Relaxed structures: Pm-3m YB6(110) on P-4m2 InGaAs2(001) [zincblende (100)]

3 cells of YB6(110) on 4 of InGaAs2(001), with [1-10] along [110]; the film is strained by +1.1% and −4.7% in the plane and −0.1% along its normal. The learned potential PET-MAD placed the film on the substrate, for up to three pairs of terminations. DFT then relaxed up to 6 Å on each side of the interface, with the rest of the substrate held and the rest of the film rigid, and the same atoms of each slab alone.

The interface (32 As, 72 B, 16 Ga, 16 In and 12 Y atoms), relaxed in r2SCAN+rVV10:
148
Lattice="4.1287 4.1287 0 -8.2574 8.2574 0 0 0 48" pbc="T T F"
As -2.066 3.893 7.248
As 2.06 4.356 7.247
Ga -2.064 6.188 7.216
As -6.194 8.022 7.248
As -2.068 8.484 7.247
Ga -6.193 10.317 7.216
In -0.003 4.122 8.938
In 4.126 4.124 8.935
In -4.131 8.251 8.938
In -0.003 8.253 8.935
As -0.003 2.058 10.556
As -4.132 6.186 10.556
As 0.005 6.189 10.556
As -4.124 10.318 10.556
Ga -2.064 2.064 11.909
Ga 2.064 2.064 11.909
Ga -6.193 6.193 11.909
Ga -2.064 6.193 11.909
As -2.064 4.129 13.272
As 2.064 4.129 13.272
As -6.193 8.257 13.272
As -2.064 8.257 13.272
In 0 0 14.874
In -4.129 4.129 14.874
In 0 4.129 14.874
In -4.129 8.257 14.874
As 0 2.064 16.476
As -4.129 6.193 16.476
As 0 6.193 16.476
As -4.129 10.322 16.476
Ga -2.064 2.064 17.838
Ga 2.064 2.064 17.838
Ga -6.193 6.193 17.838
Ga -2.064 6.193 17.838
As -2.064 4.129 19.201
As 2.064 4.129 19.201
As -6.193 8.257 19.201
As -2.064 8.257 19.201
In 0 0 20.803
In -4.129 4.129 20.803
In 0 4.129 20.803
In -4.129 8.257 20.803
As 0 2.064 22.405
As -4.129 6.193 22.405
As 0 6.193 22.405
As -4.129 10.322 22.405
Ga -2.064 2.064 23.767
Ga 2.064 2.064 23.767
Ga -6.193 6.193 23.767
Ga -2.064 6.193 23.767
As -2.073 4.126 25.049
As -2.055 8.261 25.049
As 1.987 4.156 25.206
As -6.115 8.231 25.206
In -4.128 4.13 26.6
In 0 0.001 26.743
In -0.191 4.228 26.802
In -3.937 8.162 26.802
As -0.244 2.11 28.321
As -3.88 10.28 28.321
As -3.817 5.98 28.367
As -0.308 6.41 28.368
Ga 1.749 5.38 29.005
Ga -5.872 7.011 29.005
B -2.746 5.766 30.144
B -1.38 6.626 30.144
B 0.272 2.711 30.226
B -4.397 9.68 30.225
B 1.298 3.904 30.377
B -5.425 8.488 30.376
B -3.532 4.808 31.262
B -0.593 7.585 31.263
B -0.67 1.945 31.369
B 2.145 4.825 31.431
B -6.272 7.568 31.431
B -3.456 10.447 31.369
B -3.259 3.35 32.137
Y -0.738 4.723 32.136
Y -3.384 7.669 32.136
B -0.866 9.043 32.137
Y 2.067 2.067 32.185
B -2.156 2.237 32.177
B -1.97 10.156 32.176
B -0.55 0.553 32.339
B -7.706 7.71 32.339
B -0.753 2.041 33.132
B -3.535 4.77 33.058
B -0.591 7.624 33.059
B -3.372 10.351 33.132
B 2.135 4.978 33.186
B -6.261 7.415 33.185
B 0.085 2.864 34.248
B -2.697 5.587 34.226
B -1.429 6.807 34.227
B -4.21 9.528 34.248
B 1.302 4.104 34.279
B -5.428 8.288 34.278
Y 0.006 0.008 35.147
B 1.521 2.627 35.12
B -1.249 5.366 35.12
B -2.877 7.027 35.12
B -5.646 9.766 35.12
Y -2.737 2.77 35.172
B -0.144 4.277 35.154
B -3.982 8.116 35.155
Y -1.379 9.63 35.174
B 0.069 2.821 35.999
B 1.31 4.065 36.001
B -2.683 5.574 35.999
B -1.443 6.818 36.001
B -5.436 8.326 35.999
B -4.195 9.57 36.001
B -0.749 2.004 37.131
B -3.501 4.757 37.131
B 2.131 4.882 37.129
B -6.253 7.509 37.131
B -0.621 7.635 37.129
B -3.374 10.387 37.129
B -0.549 0.555 37.982
B -2.198 2.203 37.984
B -3.301 3.307 37.982
B -4.95 4.955 37.984
B -6.054 6.059 37.982
B -7.703 7.708 37.984
Y -0.667 4.818 38.188
Y -3.42 7.57 38.188
Y -6.172 10.323 38.188
B -0.736 2.017 38.881
B -3.489 4.769 38.881
B 2.111 4.865 38.876
B -6.241 7.522 38.881
B -0.641 7.617 38.876
B -3.393 10.37 38.876
B 0.036 2.788 40.112
B 1.338 4.093 40.103
B -2.717 5.54 40.112
B -1.415 6.846 40.103
B -5.469 8.293 40.112
B -4.167 9.598 40.103
Y 4.122 4.13 40.469
Y 1.369 6.883 40.469
Y -1.383 9.635 40.469
B 1.515 2.616 40.844
B -0.139 4.272 40.844
B -1.237 5.368 40.844
B -2.891 7.024 40.844
B -3.99 8.12 40.844
B -5.644 9.777 40.844

The strained slab of Pm-3m YB6(110) alone (72 B and 12 Y atoms), relaxed in r2SCAN+rVV10:
84
Lattice="4.1287 4.1287 0 -8.2574 8.2574 0 0 0 24" pbc="T T F"
B 0.164 2.917 6.777
B 1.214 3.967 6.777
B -2.589 5.669 6.777
B -1.538 6.719 6.777
B -5.341 8.421 6.777
B -4.29 9.472 6.777
B -0.761 1.992 7.679
B -3.514 4.745 7.679
B 2.138 4.892 7.679
B -6.266 7.497 7.679
B -0.614 7.644 7.679
B -3.366 10.397 7.679
Y 2.067 2.067 8.429
Y -0.686 4.819 8.43
Y -3.438 7.571 8.429
B -0.549 0.552 8.583
B -2.202 2.204 8.583
B -3.302 3.304 8.583
B -4.954 4.957 8.582
B -6.054 6.057 8.583
B -7.707 7.709 8.582
B -0.758 1.996 9.46
B -3.511 4.748 9.46
B 2.136 4.89 9.46
B -6.263 7.501 9.46
B -0.617 7.643 9.46
B -3.369 10.395 9.46
B 0.071 2.826 10.603
B 1.306 4.061 10.603
B -2.682 5.579 10.603
B -1.447 6.813 10.603
B -5.434 8.331 10.603
B -4.199 9.566 10.603
Y 4.12 4.124 11.441
Y 1.367 6.876 11.441
Y -1.386 9.627 11.441
B 1.515 2.619 11.48
B -0.137 4.27 11.48
B -1.238 5.371 11.48
B -2.89 7.022 11.48
B -3.99 8.124 11.48
B -5.642 9.775 11.48
B 0.068 2.822 12.346
B 1.308 4.065 12.348
B -2.685 5.574 12.346
B -1.444 6.818 12.348
B -5.437 8.326 12.346
B -4.197 9.57 12.348
B -0.75 2.005 13.478
B -3.502 4.757 13.478
B 2.13 4.882 13.476
B -6.255 7.509 13.478
B -0.623 7.635 13.476
B -3.375 10.387 13.476
B -0.55 0.555 14.33
B -2.199 2.203 14.331
B -3.303 3.307 14.33
B -4.952 4.956 14.331
B -6.055 6.06 14.33
B -7.704 7.708 14.331
Y -0.669 4.818 14.535
Y -3.421 7.57 14.535
Y -6.173 10.323 14.535
B -0.737 2.017 15.228
B -3.49 4.77 15.228
B 2.11 4.865 15.223
B -6.242 7.522 15.228
B -0.642 7.618 15.223
B -3.395 10.37 15.223
B 1.336 4.093 16.45
B -1.416 6.846 16.45
B -4.168 9.598 16.45
B 0.034 2.788 16.459
B -2.718 5.54 16.459
B -5.47 8.293 16.459
Y 4.121 4.13 16.816
Y 1.368 6.883 16.816
Y -1.384 9.635 16.816
B 1.514 2.616 17.192
B -0.14 4.272 17.191
B -1.239 5.368 17.192
B -2.893 7.024 17.191
B -3.991 8.121 17.192
B -5.645 9.777 17.191

The interface (32 As, 72 B, 16 Ga, 16 In and 12 Y atoms), relaxed in r2SCAN+rVV10:
148
Lattice="4.1287 4.1287 0 -8.2574 8.2574 0 0 0 48" pbc="T T F"
As -2.066 3.893 7.045
As 2.06 4.356 7.044
Ga -2.064 6.188 7.013
As -6.194 8.022 7.045
As -2.068 8.484 7.044
Ga -6.193 10.317 7.013
In -0.003 4.122 8.735
In 4.126 4.124 8.732
In -4.131 8.251 8.735
In -0.003 8.253 8.732
As -0.003 2.058 10.353
As -4.132 6.186 10.353
As 0.005 6.189 10.354
As -4.124 10.318 10.354
Ga -2.064 2.064 11.707
Ga 2.064 2.064 11.707
Ga -6.193 6.193 11.707
Ga -2.064 6.193 11.707
As -2.064 4.129 13.069
As 2.064 4.129 13.069
As -6.193 8.257 13.069
As -2.064 8.257 13.069
In 0 0 14.671
In -4.129 4.129 14.671
In 0 4.129 14.671
In -4.129 8.257 14.671
As 0 2.064 16.273
As -4.129 6.193 16.273
As 0 6.193 16.273
As -4.129 10.322 16.273
Ga -2.064 2.064 17.636
Ga 2.064 2.064 17.636
Ga -6.193 6.193 17.636
Ga -2.064 6.193 17.636
As -2.064 4.129 18.998
As 2.064 4.129 18.998
As -6.193 8.257 18.998
As -2.064 8.257 18.998
In 0 0 20.6
In -4.129 4.129 20.6
In 0 4.129 20.6
In -4.129 8.257 20.6
As 0 2.064 22.202
As -4.129 6.193 22.202
As 0 6.193 22.202
As -4.129 10.322 22.202
Ga -2.064 2.064 23.565
Ga 2.064 2.064 23.565
Ga -6.193 6.193 23.565
Ga -2.064 6.193 23.565
As 2.074 4.15 24.884
As -6.168 8.234 24.884
As -2.112 4.134 24.97
As -1.987 8.255 24.952
In -4.107 12.31 26.45
In 0.017 4.099 26.469
In -4.099 8.26 26.468
In 0.01 8.238 26.71
As 0.239 2.031 28.026
As -4.536 10.306 28.031
As -0.141 6.076 28.273
As -4.016 6.321 28.298
Ga -2.276 10.042 28.656
Ga 2.211 5.785 28.978
B -2.015 8.665 30.175
B 0.41 6.635 30.52
Y -1.997 5.19 30.736
B -0.725 7.802 30.704
Y 0.911 2.323 30.818
B 3.403 3.554 30.828
B 2.228 4.629 30.775
Y -4.729 7.768 30.936
B -2.744 9.938 31.047
B -2.148 2.187 31.196
B 0.682 5.096 31.341
B -7.391 7.493 31.299
B -4.458 10.321 31.497
B -2.116 7.771 31.649
B -1.198 9.219 31.659
B -1.367 2.983 32.478
B -0.111 4.321 32.597
B -6.777 8.428 32.586
B -4.221 5.744 32.687
B -2.951 6.939 32.724
B -5.464 9.707 32.7
B 1.22 1.684 33.397
B 0.094 2.793 33.376
Y 2.687 4.32 33.432
B -1.606 4.388 33.421
Y -0.156 7.093 33.438
B -2.745 5.453 33.516
B -5.43 8.27 33.629
B -4.351 7.155 33.664
Y -2.849 9.803 33.727
B -1.38 2.928 34.288
B -0.174 4.184 34.359
B -4.149 5.684 34.44
B -6.937 8.508 34.358
B -5.691 9.727 34.434
B -2.89 6.887 34.452
B 0.647 5.024 35.525
B 1.904 6.258 35.486
B -3.625 11.8 35.52
B -2.079 7.763 35.554
B -0.856 9.008 35.551
B -4.864 10.551 35.558
B 3.21 3.732 36.414
B 2.11 4.833 36.412
B 0.457 6.484 36.414
B -0.643 7.585 36.412
B -2.295 9.237 36.414
B -3.395 10.338 36.412
Y 0.615 2.234 36.569
Y -2.138 4.987 36.569
Y -4.89 7.739 36.569
B 0.664 5.039 37.288
B 1.905 6.28 37.284
B -2.088 7.792 37.288
B -0.847 9.032 37.284
B -4.841 10.544 37.288
B -3.6 11.785 37.284
B -1.389 2.982 38.41
B -0.165 4.206 38.414
B -4.141 5.734 38.41
B -2.918 6.958 38.414
B -6.894 8.486 38.41
B -5.67 9.711 38.414
B 1.151 1.661 39.296
B 0.045 2.769 39.291
B -1.601 4.414 39.296
B -2.707 5.521 39.291
B -4.354 7.166 39.296
B -5.46 8.274 39.291
Y 2.667 4.279 39.429
Y -0.085 7.032 39.429
Y -2.837 9.784 39.429
B -1.382 2.986 40.218
B -0.175 4.195 40.219
B -4.135 5.738 40.218
B -2.928 6.947 40.219
B -6.887 8.491 40.218
B -5.68 9.7 40.219
B 0.766 5.133 41.089
B 1.807 6.175 41.088
B -1.986 7.885 41.089
B -0.945 8.928 41.088
B -4.739 10.638 41.089
B -3.698 11.68 41.088

The strained slab of Pm-3m YB6(110) alone (72 B and 12 Y atoms), relaxed in r2SCAN+rVV10:
84
Lattice="4.1287 4.1287 0 -8.2574 8.2574 0 0 0 25.6" pbc="T T F"
B 1.816 5.125 7.223
B 0.73 6.229 7.613
B -0.4 7.361 7.902
B -3.436 10.392 8.048
B 2.822 4.162 8.067
B -2.329 9.286 8.062
Y -2.107 4.938 8.242
Y -4.902 7.75 8.178
Y 0.628 2.205 8.274
B -1.983 7.658 8.473
B -0.698 8.943 8.475
B -5.013 10.721 8.593
B -3.752 11.98 8.582
B 0.905 4.868 8.789
B 2.105 6.028 8.786
B -4.123 5.639 9.799
B -2.807 6.954 9.798
B -1.343 2.896 9.894
B -0.071 4.171 9.899
B -6.974 8.477 9.87
B -5.642 9.811 9.876
B -4.317 7.149 10.635
B -5.436 8.269 10.648
B -1.569 4.391 10.733
B -2.674 5.503 10.715
Y -2.849 9.807 10.705
B 1.183 1.647 10.816
B 0.082 2.746 10.84
Y -0.057 6.99 10.782
Y 2.697 4.271 10.859
B -4.134 5.717 11.574
B -2.886 6.963 11.575
B -6.841 8.443 11.632
B -5.614 9.671 11.635
B -1.376 2.97 11.653
B -0.147 4.202 11.656
B -2.062 7.773 12.745
B -0.815 9.021 12.745
B 0.69 5.022 12.776
B 1.933 6.264 12.773
B -4.795 10.508 12.767
B -3.55 11.753 12.765
B 3.247 3.71 13.639
B 2.147 4.811 13.637
B 0.494 6.463 13.639
B -0.606 7.564 13.637
B -2.258 9.215 13.639
B -3.358 10.316 13.637
Y 0.652 2.213 13.794
Y -2.101 4.965 13.794
Y -4.853 7.718 13.794
B 0.701 5.018 14.513
B 1.942 6.258 14.509
B -2.051 7.77 14.513
B -0.81 9.011 14.509
B -4.804 10.523 14.513
B -3.563 11.763 14.509
B -1.352 2.96 15.635
B -0.128 4.184 15.639
B -4.104 5.712 15.635
B -2.881 6.937 15.639
B -6.857 8.465 15.635
B -5.633 9.689 15.639
B 1.188 1.64 16.521
B 0.082 2.747 16.516
B -1.564 4.392 16.521
B -2.67 5.5 16.516
B -4.317 7.145 16.521
B -5.423 8.252 16.516
Y 2.704 4.258 16.653
Y -0.048 7.01 16.653
Y -2.8 9.763 16.653
B -1.345 2.964 17.443
B -0.138 4.173 17.444
B -4.098 5.717 17.443
B -2.89 6.926 17.444
B -6.85 8.469 17.443
B -5.643 9.678 17.444
B 0.803 5.111 18.314
B 1.844 6.154 18.313
B -1.949 7.864 18.314
B -0.908 8.906 18.313
B -4.702 10.616 18.314
B -3.66 11.659 18.313

The interface (32 As, 72 B, 16 Ga, 16 In and 12 Y atoms), relaxed in r2SCAN+rVV10:
148
Lattice="4.1287 4.1287 0 -8.2574 8.2574 0 0 0 48" pbc="T T F"
In 0 0.005 7.271
In -4.129 4.133 7.271
As 0.001 2.473 7.52
As 0.002 5.793 7.522
As -4.128 6.602 7.52
As -4.127 9.921 7.522
Ga -2.065 2.064 8.971
Ga 2.063 2.063 8.972
Ga -2.065 6.191 8.972
Ga -2.065 10.321 8.971
As -2.076 4.127 10.369
As 2.077 4.128 10.368
As -6.205 8.255 10.369
As -2.051 8.256 10.368
In 0 0 11.966
In -4.129 4.129 11.966
In 0 4.129 11.966
In -4.129 8.257 11.966
As 0 2.064 13.568
As -4.129 6.193 13.568
As 0 6.193 13.568
As -4.129 10.322 13.568
Ga -2.064 2.064 14.931
Ga 2.064 2.064 14.931
Ga -6.193 6.193 14.931
Ga -2.064 6.193 14.931
As -2.064 4.129 16.293
As 2.064 4.129 16.293
As -6.193 8.257 16.293
As -2.064 8.257 16.293
In 0 0 17.895
In -4.129 4.129 17.895
In 0 4.129 17.895
In -4.129 8.257 17.895
As 0 2.064 19.497
As -4.129 6.193 19.497
As 0 6.193 19.497
As -4.129 10.322 19.497
Ga -2.064 2.064 20.86
Ga 2.064 2.064 20.86
Ga -6.193 6.193 20.86
Ga -2.064 6.193 20.86
As -2.064 4.129 22.222
As 2.064 4.129 22.222
As -6.193 8.257 22.222
As -2.064 8.257 22.222
In 0 0 23.824
In -4.129 4.129 23.824
In 0 4.129 23.824
In -4.129 8.257 23.824
As 0.038 2.083 25.368
As -4.166 10.303 25.368
As -4.209 6.232 25.482
As 0.079 6.154 25.483
Ga 2.064 2.065 26.73
Ga -2.065 6.193 26.796
Ga -1.865 1.975 26.873
Ga -2.264 10.411 26.874
As 2.435 3.927 28.228
As -2.181 4.058 28.181
As -1.946 8.328 28.182
As -6.563 8.46 28.227
In 0.154 4.895 28.891
In -4.281 7.493 28.89
B 3.443 3.701 30.066
B -7.571 8.686 30.065
B -2.361 3.53 30.195
B -1.77 8.859 30.195
B -4.915 5.925 30.431
B 0.785 6.464 30.431
B 2.652 2.748 31.197
B -6.78 9.64 31.197
B -1.398 4.285 31.328
B -2.733 8.104 31.328
B -0.079 5.514 31.424
B -4.051 6.874 31.425
Y -1.318 1.462 32.012
Y -2.812 10.928 32.012
B 1.193 2.843 32.076
B 0.088 3.957 32.134
B -4.218 8.432 32.135
B -5.323 9.545 32.077
Y -4.13 4.13 32.196
B -1.511 5.646 32.34
B -2.618 6.743 32.339
B 2.655 2.704 33.003
B -6.786 9.684 33.002
B -1.315 4.136 33.092
B -2.815 8.252 33.092
B -0.072 5.324 33.173
B -4.057 7.064 33.174
B -2.15 3.317 34.212
B 3.492 3.518 34.189
B -7.621 8.869 34.189
B -1.978 9.07 34.212
B -4.892 6.182 34.26
B 0.764 6.205 34.26
B -0.812 0.828 35.087
B -1.917 1.918 35.131
B -4.674 4.689 35.086
Y -2.064 6.194 35.119
B -6.339 6.34 35.131
B 0.546 7.697 35.086
B -3.316 11.559 35.086
Y 0.671 3.43 35.161
Y -4.8 8.956 35.16
B 0.62 0.622 35.97
B -2.132 3.374 35.97
B -4.885 6.127 35.97
B 0.756 6.259 35.968
B -1.996 9.011 35.968
B -4.749 11.764 35.968
B 2.691 2.689 37.1
B -1.311 4.191 37.098
B -0.062 5.442 37.1
B -4.063 6.944 37.098
B -2.814 8.194 37.1
B -6.816 9.696 37.098
B 1.241 2.888 37.953
B 0.138 3.992 37.952
B -1.511 5.641 37.953
B -2.615 6.745 37.952
B -4.264 8.393 37.953
B -5.367 9.497 37.952
Y -1.357 1.374 38.157
Y -4.109 4.127 38.157
Y -6.862 6.879 38.157
B 1.422 1.421 38.845
B 2.703 2.702 38.85
B -1.331 4.174 38.845
B -0.049 5.454 38.85
B -4.083 6.926 38.845
B -2.802 8.207 38.85
B 0.648 0.65 40.072
B -2.104 3.402 40.072
B -4.857 6.154 40.072
B 0.723 6.225 40.081
B -2.03 8.978 40.081
B -4.782 11.73 40.081
Y 0.68 3.439 40.438
Y -2.072 6.192 40.438
Y -4.825 8.944 40.438
B -0.828 0.828 40.813
B -3.581 3.58 40.813
B 2.202 6.053 40.814
B -6.333 6.333 40.813
B -0.551 8.806 40.814
B -3.303 11.558 40.814
